Crystal record: Fr3Y2LuS6 (C2/m)

Fr3Y2LuS6 was derived from FrLuS2 (R-3m; itself a constructed crystal) by replacing 66.7% of the Lu by Y in an ordered pattern.

We optimised the atoms and lattice with plane-wave HSE06, keeping the symmetry. For comparison we relaxed it with r2SCAN, the machine-learned potential PET-MAD-S 1.6+D3(BJ) and the hybrid HISS.

Computing times, on virtual CPUs of a shared AMD EPYC server
Method | k-points | One run
HSE06 | 3×3×3 | 1.9 min on 2 CPUs
r2SCAN | 4×4×3 | 92 s on 1 CPU
HISS | 3×3×2 | 1.7 min on 2 CPUs
PET-MAD-S 1.6+D3(BJ) | n/a | under 1 s on 1 CPU
One run is the wall time to compute the 12-atom cell from scratch, at fixed geometry with those k-points, plus any analysis of its bands, orbitals and charges, which differs between methods. Semilocal runs correct the energies, forces and stresses of HSE06 and HISS for a coarse k-mesh, and a single run's time leaves them out.

The formation energy's elemental references include the S8 molecule. HISS is a doubly range-separated hybrid on PBE, with exact exchange only at middle range.

The crystal is monoclinic (C2/m). Its primitive cell in extended XYZ format, in Å:
12
Lattice="-6.1232 -3.5351 0 -6.1233 3.5353 0 2.0411 -1.1784 -8.1646" pbc="T T T"
S -4.107 2.342 -2.64
S -2.016 -1.193 -2.638
S -6.123 -1.15 -2.64
S -4.107 0.014 -5.527
S -8.14 0.015 -5.524
S 0 -0.029 -5.524
Y -2.041 1.178 -4.082
Y -4.082 -2.356 -4.082
Lu -6.123 1.178 -4.082
Fr -6.12 -3.53 0
Fr -4.082 0 0
Fr -8.167 -0.005 0

Y has 6 S at 2.78 Å; Lu has 6 S at 2.74 Å.

Property | HSE06 | r2SCAN | PET-MAD-S 1.6+D3(BJ) | HISS
Band gap (eV) | 3.02 | 2.49 | n/a | 3.39
Formation energy (eV/atom) | −1.977 | −2.098 | −2.135 | n/a
Volume per atom (Å³) | 29.46 | 29.52 | 29.20 | 29.21
Bulk modulus (GPa) | 44 | 46 | 43 | 47
Harmonic-mean hole mass (m_e) | n/a | 0.62 | n/a | 0.68
Shear modulus (GPa) | 27 | 28 | 26 | 29

In HSE06 the gap is indirect.

At 0 K, PBEsol in a DFT program finds no imaginary vibration at the zone centre.